Relaxed structures: InAs/Al0.75Ga0.25Sb on In0.875Al0.125As(001)

Each layer is strained to the substrate's lattice, and an alloy is one quasirandom cell.

Bulk Al0.75Ga0.25Sb, strained in its (001) plane (12 Al, 4 Ga and 16 Sb atoms), relaxed in r2SCAN+rVV10:
32
Lattice="8.5334 0 0 0 8.5334 0 0 0 12.5345" pbc="T T T"
Al 4.27 0.002 0.783
Al 8.53 0.002 0.779
Ga 4.269 4.264 0.779
Al 8.53 4.265 0.776
Sb 2.142 4.265 2.342
Sb 6.391 4.267 2.345
Sb 2.135 0.002 2.351
Sb 6.398 0 2.354
Al 2.14 2.135 3.921
Al 6.394 2.135 3.922
Al 2.14 6.398 3.922
Al 6.393 6.398 3.922
Sb 0 2.135 5.481
Sb 4.267 2.134 5.503
Sb 4.268 6.4 5.506
Sb 8.531 6.398 5.485
Ga 4.27 0.003 7.057
Al 8.532 0.003 7.052
Ga 4.269 4.264 7.057
Al 8.532 4.264 7.052
Sb 2.143 0 8.612
Sb 6.391 0.007 8.621
Sb 2.141 4.267 8.608
Sb 6.393 4.26 8.617
Al 2.141 2.137 10.177
Ga 6.391 2.136 10.179
Al 2.141 6.397 10.18
Al 6.392 6.397 10.184
Sb 8.526 2.134 11.734
Sb 0 6.4 11.743
Sb 4.273 2.14 11.75
Sb 4.266 6.393 11.76

A superlattice of the two layers (19 Al, 24 As, 5 Ga, 24 In and 24 Sb atoms), relaxed in r2SCAN:
96
Lattice="8.5334 0 0 0 8.5334 0 0 0 37.2298" pbc="T T T"
In 0.001 0 0.762
In 4.266 0 0.767
In 0.001 4.267 0.766
In 4.266 4.267 0.768
As 2.132 0 2.304
As 6.402 0 2.303
As 2.133 4.266 2.306
As 6.401 4.267 2.305
In 2.133 2.133 3.845
In 6.401 2.133 3.844
In 2.133 6.4 3.844
In 6.401 6.4 3.844
As 0 2.133 5.381
As 4.267 2.133 5.38
As 0 6.4 5.381
As 4.267 6.4 5.38
In 0 0 6.918
In 4.267 0 6.917
In 0 4.267 6.918
In 4.267 4.267 6.917
As 2.134 0 8.454
As 6.4 0 8.455
As 2.134 4.267 8.454
As 6.4 4.267 8.454
In 2.134 2.133 9.992
In 6.4 2.133 9.992
In 2.134 6.4 9.992
In 6.4 6.4 9.992
As 0 2.133 11.529
As 4.267 2.133 11.529
As 0 6.4 11.529
As 4.267 6.4 11.529
In 0 0 13.067
In 4.267 0 13.067
In 0 4.267 13.066
In 4.267 4.267 13.067
As 2.134 0 14.605
As 6.4 0 14.605
As 2.133 4.267 14.604
As 6.401 4.267 14.604
In 2.134 2.135 16.141
In 6.4 2.135 16.141
In 2.134 6.398 16.142
In 6.4 6.398 16.142
As 0 2.133 17.7
As 4.267 2.137 17.697
As 0 6.401 17.699
As 4.267 6.397 17.697
Al 0 0 19.012
Al 4.267 0 19.01
Al 0 4.266 19.008
Ga 4.267 4.266 19.03
Sb 6.397 0 20.577
Sb 2.134 4.268 20.578
Sb 6.399 4.267 20.577
Sb 2.136 8.532 20.578
Al 2.14 2.133 22.143
Al 6.394 2.133 22.143
Al 2.139 6.401 22.147
Al 6.393 6.401 22.145
Sb 0 2.135 23.702
Sb 4.267 2.133 23.723
Sb 4.269 6.401 23.728
Sb 8.53 6.399 23.707
Ga 4.27 0.003 25.279
Al 8.532 0.003 25.273
Ga 4.27 4.264 25.278
Al 8.531 4.264 25.271
Sb 2.141 0 26.833
Sb 6.392 0.006 26.842
Sb 2.139 4.268 26.829
Sb 6.394 4.262 26.838
Al 2.14 2.137 28.396
Ga 6.389 2.137 28.398
Al 2.141 6.397 28.4
Al 6.391 6.397 28.405
Sb 4.272 2.139 29.97
Sb 8.526 2.133 29.951
Sb 0 6.401 29.961
Sb 4.265 6.394 29.98
Al 4.27 0.002 31.537
Al 8.53 0.003 31.528
Ga 4.269 4.263 31.533
Al 8.53 4.264 31.525
Sb 2.132 0.003 33.099
Sb 6.401 0 33.105
Sb 2.138 4.264 33.09
Sb 6.394 4.266 33.095
Al 2.136 2.136 34.669
Al 6.397 2.136 34.671
Al 2.136 6.398 34.665
Al 6.397 6.397 34.67
Sb 0.001 2.136 36.218
Sb 4.266 2.133 36.224
Sb 0.001 6.397 36.216
Sb 4.266 6.4 36.223
